Relaxed structures from a DFT study of an adlayer of SiF on Si-terminated TaSi2(10-12)

They can include metastable forms and reference structures, such as a clean host or a free molecule. Learned potentials proposed many of the starting structures, and made any amorphous part.

A slab (F9Si69Ta27), relaxed in rev-vdW-DF2 with the first 45 atoms held:
105
Lattice="14.3049 0 0 -4.6427 10.6756 0 0 0 25" pbc="T T F"
Si 10.787 1.638 6
Si 6.519 2.264 6.038
Si -0.298 5.197 6
Si 9.74 5.822 6.038
Si 2.923 8.755 6
Si -1.344 9.381 6.038
Si 13.721 0.529 6.488
Si 2.636 4.087 6.488
Si 5.857 7.646 6.488
Ta 8.317 0.564 6.88
Si 4.068 1.101 6.86
Ta 11.538 4.123 6.88
Si 7.289 4.66 6.86
Ta 0.454 7.681 6.88
Si 10.509 8.218 6.86
Ta 0.257 3.004 7.31
Ta 3.478 6.563 7.31
Ta 6.698 10.121 7.31
Ta 1.67 0.107 7.74
Ta 4.891 3.665 7.74
Ta 8.112 7.224 7.74
Si 9.069 3.049 7.759
Si -2.015 6.607 7.759
Si 1.205 10.166 7.759
Si 12.182 1.921 8.132
Si 1.098 5.48 8.132
Si 4.319 9.038 8.132
Si 6.761 2.045 8.581
Si 2.493 2.671 8.62
Si 9.981 5.604 8.581
Si 5.714 6.229 8.62
Si -1.103 9.162 8.581
Si 8.935 9.788 8.62
Si 9.695 0.936 9.069
Si -1.389 4.494 9.069
Si 1.831 8.053 9.069
Si 0.042 1.508 9.442
Si 3.263 5.067 9.442
Si 6.483 8.625 9.442
Ta 4.291 0.971 9.461
Ta 7.512 4.53 9.461
Ta 10.733 8.088 9.461
Ta 10.536 3.411 9.891
Ta -0.548 6.97 9.891
Ta 2.672 10.528 9.891
Si 5.041 3.455 10.321
Si 8.259 7.011 10.319
Si -2.824 10.564 10.309
Ta 11.945 0.502 10.358
Ta 0.859 4.072 10.366
Ta 4.083 7.632 10.393
Si 8.188 2.3 10.673
Si 11.423 5.859 10.675
Si 0.316 9.406 10.679
Si 9.216 9.554 11.146
Si 2.767 2.452 11.167
Si 12.759 3.031 11.162
Si 5.982 6.004 11.171
Si 1.681 6.629 11.203
Si 4.92 10.224 11.19
Si 5.639 1.329 11.64
Si 8.879 4.884 11.629
Si -2.199 8.431 11.654
Ta 0.319 1.381 12.011
Ta 3.526 4.966 12.012
Si 2.476 9.122 12.04
Si 10.354 1.968 12.109
Si -0.726 5.524 12.141
Ta 6.726 8.523 12.063
Ta 3.274 0.181 12.407
Ta 6.503 3.737 12.432
Ta 9.742 7.303 12.405
Ta 7.89 0.962 12.846
Ta 11.125 4.529 12.845
Ta 0.083 8.072 12.903
Si 12.328 0.288 12.998
Si 1.079 3.77 13.053
Si 4.254 7.459 13.093
Si 4.059 2.72 13.386
Si 7.3 6.239 13.389
Si -3.829 9.808 13.356
Si -1.2 3.058 13.609
Si 1.592 5.979 13.622
Si 5.013 9.843 13.624
Si 8.806 3.351 13.703
Si -2.256 6.88 13.669
Si 0.904 10.494 13.701
Si 2.012 1.748 14.087
Si 5.18 5.36 14.061
Si 8.399 8.823 14.065
Si 2.255 8.105 14.4
Si 6.052 2.019 14.533
Si 9.32 5.579 14.535
Si -1.827 9.133 14.506
Si 11.68 1.574 14.86
Si 9.348 1.219 15.024
F 1.6 1.594 15.642
F 4.801 5.243 15.628
F 8.047 8.736 15.637
F 2.585 8.503 15.924
F 6.315 2.346 16.088
F 9.6 5.872 16.096
F -1.529 9.404 16.067
F 12.394 1.138 16.243
F 8.897 0.911 16.539

A slab (F9Si69Ta27), relaxed in rev-vdW-DF2 with the first 45 atoms held:
105
Lattice="14.3049 0 0 -4.6427 10.6756 0 0 0 25" pbc="T T F"
Si 10.787 1.638 6
Si 6.519 2.264 6.038
Si -0.298 5.197 6
Si 9.74 5.822 6.038
Si 2.923 8.755 6
Si -1.344 9.381 6.038
Si 13.721 0.529 6.488
Si 2.636 4.087 6.488
Si 5.857 7.646 6.488
Ta 8.317 0.564 6.88
Si 4.068 1.101 6.86
Ta 11.538 4.123 6.88
Si 7.289 4.66 6.86
Ta 0.454 7.681 6.88
Si 10.509 8.218 6.86
Ta 0.257 3.004 7.31
Ta 3.478 6.563 7.31
Ta 6.698 10.121 7.31
Ta 1.67 0.107 7.74
Ta 4.891 3.665 7.74
Ta 8.112 7.224 7.74
Si 9.069 3.049 7.759
Si -2.015 6.607 7.759
Si 1.205 10.166 7.759
Si 12.182 1.921 8.132
Si 1.098 5.48 8.132
Si 4.319 9.038 8.132
Si 6.761 2.045 8.581
Si 2.493 2.671 8.62
Si 9.981 5.604 8.581
Si 5.714 6.229 8.62
Si -1.103 9.162 8.581
Si 8.935 9.788 8.62
Si 9.695 0.936 9.069
Si -1.389 4.494 9.069
Si 1.831 8.053 9.069
Si 0.042 1.508 9.442
Si 3.263 5.067 9.442
Si 6.483 8.625 9.442
Ta 4.291 0.971 9.461
Ta 7.512 4.53 9.461
Ta 10.733 8.088 9.461
Ta 10.536 3.411 9.891
Ta -0.548 6.97 9.891
Ta 2.672 10.528 9.891
Si 5.043 3.458 10.303
Si 8.276 7.014 10.322
Si -2.815 10.565 10.296
Ta 11.944 0.51 10.365
Ta 0.861 4.075 10.353
Ta 4.093 7.645 10.359
Si 8.177 2.309 10.671
Si 11.393 5.849 10.741
Si 0.32 9.415 10.686
Si 2.769 2.48 11.145
Si 12.757 3.015 11.118
Si 5.994 6.044 11.165
Si 1.7 6.619 11.152
Si 9.217 9.575 11.155
Si 4.915 10.211 11.208
Si 5.636 1.317 11.641
Si -2.228 8.451 11.64
Si 8.909 4.861 11.716
Ta 0.377 1.414 11.987
Ta 3.566 4.986 12.018
Ta 6.755 8.557 12.001
Si 10.303 1.941 12.08
Si -0.686 5.547 12.153
Si 2.473 9.072 12.153
Ta 3.27 0.223 12.388
Ta 6.475 3.762 12.416
Ta 9.66 7.344 12.502
Ta 7.885 0.915 12.825
Ta 0.03 8.042 12.837
Si 12.4 0.483 13.021
Ta 11.172 4.39 12.991
Si 4.238 7.437 13.046
Si 1.339 3.966 13.105
Si 4.085 2.684 13.328
Si 7.337 6.258 13.274
Si -0.898 3.236 13.428
Si -3.812 9.85 13.389
Si 1.858 6.41 13.604
Si -2.264 6.877 13.617
Si 4.928 9.655 13.621
Si 8.613 3.267 13.713
Si 0.915 10.415 13.65
Si 1.984 1.809 14.071
Si 5.266 5.46 14.062
Si 8.323 9.039 14.056
Si 6.061 1.95 14.49
Si -1.796 9.199 14.484
Si 11.475 2.045 14.597
Si 9.763 6.52 14.933
Si 9.362 1.027 14.954
Si 9.843 4.295 15.318
F 1.612 1.633 15.633
F 4.891 5.275 15.623
F 7.865 8.906 15.603
F 12.345 2.012 15.977
F 6.316 2.275 16.048
F -1.482 9.488 16.038
F 10.248 7.38 16.222
F 8.928 0.728 16.475
F 10.108 3.724 16.801

A slab (F9Si69Ta27), relaxed in rev-vdW-DF2 with the first 45 atoms held:
105
Lattice="14.3049 0 0 -4.6427 10.6756 0 0 0 25" pbc="T T F"
Si 10.787 1.638 6
Si 6.519 2.264 6.038
Si -0.298 5.197 6
Si 9.74 5.822 6.038
Si 2.923 8.755 6
Si -1.344 9.381 6.038
Si 13.721 0.529 6.488
Si 2.636 4.087 6.488
Si 5.857 7.646 6.488
Ta 8.317 0.564 6.88
Si 4.068 1.101 6.86
Ta 11.538 4.123 6.88
Si 7.289 4.66 6.86
Ta 0.454 7.681 6.88
Si 10.509 8.218 6.86
Ta 0.257 3.004 7.31
Ta 3.478 6.563 7.31
Ta 6.698 10.121 7.31
Ta 1.67 0.107 7.74
Ta 4.891 3.665 7.74
Ta 8.112 7.224 7.74
Si 9.069 3.049 7.759
Si -2.015 6.607 7.759
Si 1.205 10.166 7.759
Si 12.182 1.921 8.132
Si 1.098 5.48 8.132
Si 4.319 9.038 8.132
Si 6.761 2.045 8.581
Si 2.493 2.671 8.62
Si 9.981 5.604 8.581
Si 5.714 6.229 8.62
Si -1.103 9.162 8.581
Si 8.935 9.788 8.62
Si 9.695 0.936 9.069
Si -1.389 4.494 9.069
Si 1.831 8.053 9.069
Si 0.042 1.508 9.442
Si 3.263 5.067 9.442
Si 6.483 8.625 9.442
Ta 4.291 0.971 9.461
Ta 7.512 4.53 9.461
Ta 10.733 8.088 9.461
Ta 10.536 3.411 9.891
Ta -0.548 6.97 9.891
Ta 2.672 10.528 9.891
Si 5.042 3.452 10.322
Ta 0.859 4.053 10.34
Si 8.256 7.005 10.317
Si -2.823 10.574 10.315
Ta 11.946 0.502 10.37
Ta 4.093 7.643 10.374
Si 8.188 2.298 10.671
Si 11.363 5.865 10.675
Si 0.324 9.402 10.713
Si 2.765 2.459 11.165
Si 12.755 3.052 11.182
Si 5.979 6.002 11.166
Si 1.688 6.604 11.159
Si 9.22 9.559 11.154
Si 4.909 10.215 11.213
Si 8.895 4.87 11.636
Si -2.194 8.437 11.649
Si 5.633 1.299 11.665
Si -0.784 5.441 11.849
Ta 0.304 1.428 12.04
Ta 3.53 4.963 12.045
Ta 6.753 8.524 12.02
Si 10.364 1.972 12.127
Si 2.492 9.082 12.182
Ta 3.263 0.203 12.416
Ta 6.514 3.731 12.427
Ta 9.73 7.294 12.409
Ta 7.903 0.978 12.856
Ta 11.185 4.553 12.892
Ta 0.03 7.983 12.892
Si 12.334 0.269 13.012
Si 1.194 3.951 13.025
Si 4.303 7.438 13.076
Si 4.071 2.689 13.373
Si 7.3 6.248 13.358
Si -3.873 9.832 13.391
Si 1.999 6.522 13.611
Si 4.932 9.7 13.644
Si 12.995 2.864 13.707
Si 8.842 3.333 13.683
Si 0.912 10.401 13.684
Si -2.354 7.061 13.775
Si 1.966 1.817 14.069
Si 5.218 5.36 14.08
Si 8.369 8.787 14.067
Si -0.556 5.433 14.207
Si 6.039 1.952 14.518
Si 9.29 5.562 14.53
Si -1.823 9.3 14.545
Si 9.325 1.05 15.043
Si 11.653 1.389 14.998
F 1.576 1.692 15.632
F 4.845 5.222 15.646
F 7.994 8.676 15.632
F -0.359 5.298 15.813
F 6.3 2.286 16.073
F 9.567 5.829 16.095
F -1.506 9.565 16.103
F 12.355 0.865 16.352
F 8.809 0.761 16.544

A slab (F9Si69Ta27), relaxed in rev-vdW-DF2 with the first 45 atoms held:
105
Lattice="14.3049 0 0 -4.6427 10.6756 0 0 0 25" pbc="T T F"
Si 10.787 1.638 6
Si 6.519 2.264 6.038
Si -0.298 5.197 6
Si 9.74 5.822 6.038
Si 2.923 8.755 6
Si -1.344 9.381 6.038
Si 13.721 0.529 6.488
Si 2.636 4.087 6.488
Si 5.857 7.646 6.488
Ta 8.317 0.564 6.88
Si 4.068 1.101 6.86
Ta 11.538 4.123 6.88
Si 7.289 4.66 6.86
Ta 0.454 7.681 6.88
Si 10.509 8.218 6.86
Ta 0.257 3.004 7.31
Ta 3.478 6.563 7.31
Ta 6.698 10.121 7.31
Ta 1.67 0.107 7.74
Ta 4.891 3.665 7.74
Ta 8.112 7.224 7.74
Si 9.069 3.049 7.759
Si -2.015 6.607 7.759
Si 1.205 10.166 7.759
Si 12.182 1.921 8.132
Si 1.098 5.48 8.132
Si 4.319 9.038 8.132
Si 6.761 2.045 8.581
Si 2.493 2.671 8.62
Si 9.981 5.604 8.581
Si 5.714 6.229 8.62
Si -1.103 9.162 8.581
Si 8.935 9.788 8.62
Si 9.695 0.936 9.069
Si -1.389 4.494 9.069
Si 1.831 8.053 9.069
Si 0.042 1.508 9.442
Si 3.263 5.067 9.442
Si 6.483 8.625 9.442
Ta 4.291 0.971 9.461
Ta 7.512 4.53 9.461
Ta 10.733 8.088 9.461
Ta 10.536 3.411 9.891
Ta -0.548 6.97 9.891
Ta 2.672 10.528 9.891
Ta 11.943 0.503 10.319
Si 5.036 3.451 10.316
Si 8.267 7.013 10.323
Si -2.82 10.554 10.303
Ta 0.859 4.062 10.357
Ta 4.087 7.618 10.352
Si 8.168 2.29 10.705
Si 11.413 5.867 10.687
Si 0.263 9.421 10.698
Si 2.774 2.468 11.176
Si 12.771 3.06 11.186
Si 5.988 6.018 11.169
Si 1.678 6.608 11.183
Si 9.187 9.57 11.155
Si 4.927 10.216 11.219
Si 8.887 4.879 11.635
Si 5.659 1.305 11.663
Si -2.186 8.415 11.652
Si 2.416 8.976 11.851
Ta 0.348 1.385 11.989
Ta 3.535 4.98 12.037
Si 10.357 1.943 12.113
Ta 6.745 8.522 12.051
Si -0.708 5.514 12.159
Ta 3.239 0.19 12.421
Ta 6.484 3.755 12.412
Ta 9.721 7.321 12.436
Ta 7.893 0.862 12.907
Ta 11.126 4.503 12.879
Ta 0.107 8.047 12.902
Si 12.294 0.439 12.963
Si 4.337 7.474 13.016
Si 1.049 3.83 13.071
Si -3.782 9.782 13.321
Si 4.079 2.738 13.398
Si 7.306 6.24 13.372
Si -1.16 2.81 13.639
Si 1.655 6.111 13.628
Si 8.723 3.348 13.712
Si -2.229 6.87 13.66
Si 5.144 9.877 13.727
Si 0.814 10.612 13.802
Si 2.019 1.822 14.092
Si 5.191 5.378 14.066
Si 8.387 9.021 14.056
Si 2.701 9.05 14.188
Si 6.118 2.145 14.546
Si -1.783 9.129 14.507
Si 9.31 5.532 14.552
Si 9.615 1.257 14.989
Si 11.267 2.985 15.013
F 1.576 1.626 15.635
F 4.82 5.282 15.634
F 8.037 8.92 15.629
F 2.761 8.791 15.787
F 6.39 2.464 16.102
F 9.557 5.9 16.101
F -1.539 9.395 16.078
F 9.13 0.941 16.494
F 11.546 3.42 16.541

A slab (F12Si72Ta27), relaxed in rev-vdW-DF2 with the first 45 atoms held:
111
Lattice="14.3049 0 0 -4.6427 10.6756 0 0 0 25" pbc="T T F"
Si 10.787 1.638 6
Si 6.519 2.264 6.038
Si -0.298 5.197 6
Si 9.74 5.822 6.038
Si 2.923 8.755 6
Si -1.344 9.381 6.038
Si 13.721 0.529 6.488
Si 2.636 4.087 6.488
Si 5.857 7.646 6.488
Ta 8.317 0.564 6.88
Si 4.068 1.101 6.86
Ta 11.538 4.123 6.88
Si 7.289 4.66 6.86
Ta 0.454 7.681 6.88
Si 10.509 8.218 6.86
Ta 0.257 3.004 7.31
Ta 3.478 6.563 7.31
Ta 6.698 10.121 7.31
Ta 1.67 0.107 7.74
Ta 4.891 3.665 7.74
Ta 8.112 7.224 7.74
Si 9.069 3.049 7.759
Si -2.015 6.607 7.759
Si 1.205 10.166 7.759
Si 12.182 1.921 8.132
Si 1.098 5.48 8.132
Si 4.319 9.038 8.132
Si 6.761 2.045 8.581
Si 2.493 2.671 8.62
Si 9.981 5.604 8.581
Si 5.714 6.229 8.62
Si -1.103 9.162 8.581
Si 8.935 9.788 8.62
Si 9.695 0.936 9.069
Si -1.389 4.494 9.069
Si 1.831 8.053 9.069
Si 0.042 1.508 9.442
Si 3.263 5.067 9.442
Si 6.483 8.625 9.442
Ta 4.291 0.971 9.461
Ta 7.512 4.53 9.461
Ta 10.733 8.088 9.461
Ta 10.536 3.411 9.891
Ta -0.548 6.97 9.891
Ta 2.672 10.528 9.891
Si 5.037 3.449 10.322
Si 8.257 7.008 10.322
Si -2.827 10.566 10.322
Ta 11.947 0.523 10.386
Ta 0.863 4.082 10.386
Ta 4.084 7.641 10.386
Si 8.204 2.297 10.664
Si 11.425 5.856 10.664
Si 0.341 9.414 10.664
Si 2.764 2.429 11.142
Si 5.984 5.988 11.142
Si 9.205 9.546 11.142
Si 12.765 3.111 11.211
Si 1.681 6.67 11.211
Si 4.902 10.228 11.211
Si 5.659 1.323 11.613
Si 8.88 4.881 11.613
Si -2.204 8.44 11.613
Ta 0.284 1.405 12.034
Ta 3.505 4.964 12.034
Ta 6.726 8.522 12.034
Si 10.356 1.996 12.125
Si -0.728 5.554 12.125
Si 2.493 9.113 12.125
Ta 3.325 0.162 12.409
Ta 6.545 3.72 12.409
Ta 9.766 7.279 12.409
Ta 7.9 1.016 12.852
Ta 11.121 4.575 12.852
Ta 0.037 8.133 12.852
Si 12.334 0.221 13.038
Si 1.25 3.779 13.038
Si 4.471 7.338 13.038
Si 3.987 2.688 13.363
Si 7.208 6.247 13.363
Si -3.876 9.805 13.363
Si 8.829 3.371 13.748
Si -2.255 6.929 13.748
Si 0.966 10.488 13.748
Si 12.916 2.808 13.759
Si 1.831 6.366 13.759
Si 5.052 9.925 13.759
Si 1.928 1.61 14.06
Si 5.149 5.168 14.06
Si 8.37 8.727 14.06
Si 6.009 2.059 14.508
Si 9.23 5.618 14.508
Si -1.854 9.176 14.508
Si 11.626 1.302 15.037
Si 0.542 4.861 15.036
Si 3.762 8.419 15.036
Si 9.269 1.324 15.078
Si -1.815 4.883 15.078
Si 1.406 8.441 15.078
F 1.559 1.493 15.625
F 4.78 5.052 15.625
F 8.001 8.61 15.625
F 6.237 2.372 16.071
F 9.458 5.931 16.071
F -1.627 9.489 16.071
F 12.267 0.723 16.395
F 1.183 4.281 16.395
F 4.404 7.84 16.395
F 8.733 0.983 16.561
F 11.953 4.542 16.561
F 0.869 8.1 16.561

A slab (F12Si72Ta27), relaxed in rev-vdW-DF2 with the first 45 atoms held:
111
Lattice="14.3049 0 0 -4.6427 10.6756 0 0 0 25" pbc="T T F"
Si 10.787 1.638 6
Si 6.519 2.264 6.038
Si -0.298 5.197 6
Si 9.74 5.822 6.038
Si 2.923 8.755 6
Si -1.344 9.381 6.038
Si 13.721 0.529 6.488
Si 2.636 4.087 6.488
Si 5.857 7.646 6.488
Ta 8.317 0.564 6.88
Si 4.068 1.101 6.86
Ta 11.538 4.123 6.88
Si 7.289 4.66 6.86
Ta 0.454 7.681 6.88
Si 10.509 8.218 6.86
Ta 0.257 3.004 7.31
Ta 3.478 6.563 7.31
Ta 6.698 10.121 7.31
Ta 1.67 0.107 7.74
Ta 4.891 3.665 7.74
Ta 8.112 7.224 7.74
Si 9.069 3.049 7.759
Si -2.015 6.607 7.759
Si 1.205 10.166 7.759
Si 12.182 1.921 8.132
Si 1.098 5.48 8.132
Si 4.319 9.038 8.132
Si 6.761 2.045 8.581
Si 2.493 2.671 8.62
Si 9.981 5.604 8.581
Si 5.714 6.229 8.62
Si -1.103 9.162 8.581
Si 8.935 9.788 8.62
Si 9.695 0.936 9.069
Si -1.389 4.494 9.069
Si 1.831 8.053 9.069
Si 0.042 1.508 9.442
Si 3.263 5.067 9.442
Si 6.483 8.625 9.442
Ta 4.291 0.971 9.461
Ta 7.512 4.53 9.461
Ta 10.733 8.088 9.461
Ta 10.536 3.411 9.891
Ta -0.548 6.97 9.891
Ta 2.672 10.528 9.891
Si 5.047 3.447 10.317
Ta 0.858 4.067 10.313
Si 8.255 7.014 10.338
Si -2.836 10.568 10.315
Ta 11.948 0.523 10.391
Ta 4.085 7.631 10.378
Si 8.202 2.297 10.666
Si 11.428 5.85 10.662
Si 0.319 9.415 10.69
Si 9.195 9.538 11.135
Si 2.758 2.455 11.156
Si 12.766 3.099 11.228
Si 5.99 5.988 11.156
Si 1.688 6.662 11.192
Si 4.903 10.232 11.23
Si 5.637 1.326 11.618
Si 8.896 4.89 11.621
Si -2.164 8.446 11.617
Ta 0.301 1.415 12.038
Ta 3.515 4.954 11.995
Si 10.348 1.996 12.118
Si -0.686 5.548 12.109
Ta 6.686 8.509 12.067
Si 2.497 9.088 12.14
Ta 3.266 0.197 12.402
Ta 6.555 3.717 12.412
Ta 9.794 7.3 12.42
Ta 7.885 1.01 12.851
Si 1.165 3.853 12.914
Ta 11.148 4.604 12.866
Ta 0.083 8.12 12.924
Si 12.328 0.232 13.024
Si 4.38 7.308 13.042
Si -3.89 9.823 13.314
Si 4.02 2.698 13.374
Si 7.194 6.239 13.399
Si 0.915 10.508 13.635
Si 1.782 6.083 13.674
Si -2.222 6.913 13.73
Si -1.287 2.969 13.799
Si 8.864 3.349 13.751
Si 4.876 9.804 13.796
Si 5.113 5.156 14.047
Si 1.96 1.766 14.074
Si 8.345 8.724 14.054
Si 6.017 2.028 14.513
Si 9.224 5.612 14.518
Si -1.893 9.173 14.499
Si 11.701 1.398 14.97
Si 9.344 1.284 15.053
Si -1.486 4.998 15.137
Si 3.553 8.27 15.089
Si 1.163 8.236 15.417
F 1.533 1.665 15.626
F 4.733 5.02 15.607
F 8.045 8.662 15.635
Si 0.702 5.944 15.755
F 6.257 2.342 16.071
F 9.47 5.919 16.077
F -1.815 9.435 16.084
F 12.351 0.837 16.334
F 4.367 7.727 16.376
F 8.805 0.995 16.545
F 12.095 4.601 16.532
F 0.881 9.326 16.591
F 1.221 5.017 16.969

A slab (F12Si72Ta27), relaxed in rev-vdW-DF2 with the first 45 atoms held:
111
Lattice="14.3049 0 0 -4.6427 10.6756 0 0 0 25" pbc="T T F"
Si 10.787 1.638 6
Si 6.519 2.264 6.038
Si -0.298 5.197 6
Si 9.74 5.822 6.038
Si 2.923 8.755 6
Si -1.344 9.381 6.038
Si 13.721 0.529 6.488
Si 2.636 4.087 6.488
Si 5.857 7.646 6.488
Ta 8.317 0.564 6.88
Si 4.068 1.101 6.86
Ta 11.538 4.123 6.88
Si 7.289 4.66 6.86
Ta 0.454 7.681 6.88
Si 10.509 8.218 6.86
Ta 0.257 3.004 7.31
Ta 3.478 6.563 7.31
Ta 6.698 10.121 7.31
Ta 1.67 0.107 7.74
Ta 4.891 3.665 7.74
Ta 8.112 7.224 7.74
Si 9.069 3.049 7.759
Si -2.015 6.607 7.759
Si 1.205 10.166 7.759
Si 12.182 1.921 8.132
Si 1.098 5.48 8.132
Si 4.319 9.038 8.132
Si 6.761 2.045 8.581
Si 2.493 2.671 8.62
Si 9.981 5.604 8.581
Si 5.714 6.229 8.62
Si -1.103 9.162 8.581
Si 8.935 9.788 8.62
Si 9.695 0.936 9.069
Si -1.389 4.494 9.069
Si 1.831 8.053 9.069
Si 0.042 1.508 9.442
Si 3.263 5.067 9.442
Si 6.483 8.625 9.442
Ta 4.291 0.971 9.461
Ta 7.512 4.53 9.461
Ta 10.733 8.088 9.461
Ta 10.536 3.411 9.891
Ta -0.548 6.97 9.891
Ta 2.672 10.528 9.891
Si 5.046 3.438 10.305
Ta 0.862 4.075 10.323
Si 8.255 7.012 10.306
Si -2.821 10.575 10.321
Ta 11.944 0.519 10.385
Ta 4.074 7.643 10.384
Si 8.202 2.299 10.672
Si 11.418 5.863 10.662
Si 0.322 9.399 10.733
Si 5.996 6.015 11.128
Si 9.211 9.561 11.137
Si 2.762 2.459 11.168
Si 12.771 3.103 11.206
Si 4.894 10.229 11.221
Si 1.69 6.673 11.27
Si 5.662 1.319 11.612
Si 8.889 4.893 11.609
Si -2.17 8.446 11.635
Ta 0.297 1.42 12.039
Ta 3.563 4.959 11.993
Ta 6.731 8.532 12.024
Si 10.347 2.006 12.123
Si -0.725 5.516 12.108
Si 2.459 9.1 12.165
Ta 3.272 0.196 12.444
Ta 6.543 3.755 12.38
Ta 9.73 7.301 12.38
Ta 11.132 4.577 12.842
Ta 7.891 1.002 12.852
Si 1.17 3.907 12.937
Si 12.329 0.23 13.037
Si 4.471 7.359 13.024
Ta 0.041 8.031 13.004
Si 7.275 6.257 13.342
Si 4.04 2.705 13.388
Si -3.867 9.816 13.351
Si 12.927 2.788 13.741
Si 8.811 3.388 13.741
Si -2.337 6.973 13.7
Si 5.498 0.023 13.815
Si 2.047 6.068 13.758
Si 5.073 9.913 13.772
Si 5.199 5.226 14.038
Si 1.954 1.804 14.077
Si 8.378 8.76 14.059
Si 6.136 2.25 14.502
Si 9.294 5.616 14.512
Si -1.863 9.236 14.534
Si 11.606 1.305 15.033
Si -1.725 4.83 15.001
Si 3.688 8.429 15.018
Si 9.248 1.331 15.073
Si 0.164 6.264 15.052
Si 1.387 8.906 15.171
F 1.534 1.725 15.633
F 4.836 5.106 15.603
F 8.007 8.63 15.621
F 6.353 2.556 16.067
F 9.523 5.937 16.072
F -1.723 9.513 16.113
F 12.245 0.741 16.398
F 4.321 7.832 16.373
F 12.106 4.436 16.494
F 8.732 0.993 16.562
F 0.46 6.465 16.63
F 0.998 9.082 16.722

A slab (F12Si72Ta27), relaxed in rev-vdW-DF2 with the first 45 atoms held:
111
Lattice="14.3049 0 0 -4.6427 10.6756 0 0 0 25" pbc="T T F"
Si 10.787 1.638 6
Si 6.519 2.264 6.038
Si -0.298 5.197 6
Si 9.74 5.822 6.038
Si 2.923 8.755 6
Si -1.344 9.381 6.038
Si 13.721 0.529 6.488
Si 2.636 4.087 6.488
Si 5.857 7.646 6.488
Ta 8.317 0.564 6.88
Si 4.068 1.101 6.86
Ta 11.538 4.123 6.88
Si 7.289 4.66 6.86
Ta 0.454 7.681 6.88
Si 10.509 8.218 6.86
Ta 0.257 3.004 7.31
Ta 3.478 6.563 7.31
Ta 6.698 10.121 7.31
Ta 1.67 0.107 7.74
Ta 4.891 3.665 7.74
Ta 8.112 7.224 7.74
Si 9.069 3.049 7.759
Si -2.015 6.607 7.759
Si 1.205 10.166 7.759
Si 12.182 1.921 8.132
Si 1.098 5.48 8.132
Si 4.319 9.038 8.132
Si 6.761 2.045 8.581
Si 2.493 2.671 8.62
Si 9.981 5.604 8.581
Si 5.714 6.229 8.62
Si -1.103 9.162 8.581
Si 8.935 9.788 8.62
Si 9.695 0.936 9.069
Si -1.389 4.494 9.069
Si 1.831 8.053 9.069
Si 0.042 1.508 9.442
Si 3.263 5.067 9.442
Si 6.483 8.625 9.442
Ta 4.291 0.971 9.461
Ta 7.512 4.53 9.461
Ta 10.733 8.088 9.461
Ta 10.536 3.411 9.891
Ta -0.548 6.97 9.891
Ta 2.672 10.528 9.891
Si 5.046 3.438 10.305
Ta 0.862 4.075 10.323
Si 8.255 7.012 10.306
Si -2.822 10.575 10.321
Ta 11.944 0.519 10.385
Ta 4.074 7.643 10.384
Si 8.202 2.299 10.672
Si 11.418 5.863 10.662
Si 0.322 9.399 10.733
Si 5.996 6.014 11.127
Si 9.211 9.561 11.138
Si 2.762 2.458 11.168
Si 12.771 3.103 11.206
Si 4.894 10.229 11.22
Si 1.689 6.673 11.27
Si 5.662 1.319 11.612
Si 8.889 4.893 11.609
Si -2.17 8.446 11.635
Ta 0.296 1.42 12.04
Ta 3.562 4.96 11.994
Ta 6.731 8.532 12.024
Si 10.347 2.006 12.123
Si -0.724 5.516 12.108
Si 2.459 9.1 12.165
Ta 3.273 0.195 12.443
Ta 6.544 3.755 12.38
Ta 9.73 7.3 12.38
Ta 11.132 4.577 12.843
Ta 7.892 1.004 12.853
Si 1.169 3.905 12.935
Si 12.329 0.229 13.037
Si 4.471 7.358 13.025
Ta 0.041 8.032 13.004
Si 7.274 6.256 13.34
Si 4.038 2.706 13.389
Si -3.869 9.817 13.353
Si 12.926 2.788 13.742
Si 8.813 3.389 13.74
Si -2.336 6.972 13.7
Si 5.501 0.019 13.813
Si 2.042 6.064 13.759
Si 5.073 9.915 13.772
Si 5.198 5.223 14.037
Si 1.952 1.801 14.077
Si 8.377 8.758 14.059
Si 6.133 2.246 14.503
Si 9.293 5.617 14.512
Si -1.865 9.235 14.533
Si 11.606 1.304 15.034
Si -1.725 4.83 15.002
Si 3.691 8.431 15.017
Si 9.247 1.332 15.074
Si 0.162 6.268 15.055
Si 1.389 8.904 15.172
F 1.533 1.725 15.633
F 4.837 5.106 15.603
F 8.006 8.628 15.621
F 6.351 2.555 16.067
F 9.522 5.936 16.072
F -1.721 9.512 16.112
F 12.244 0.738 16.398
F 4.324 7.834 16.373
F 12.105 4.437 16.494
F 8.731 0.993 16.564
F 0.456 6.469 16.634
F 1.001 9.084 16.724
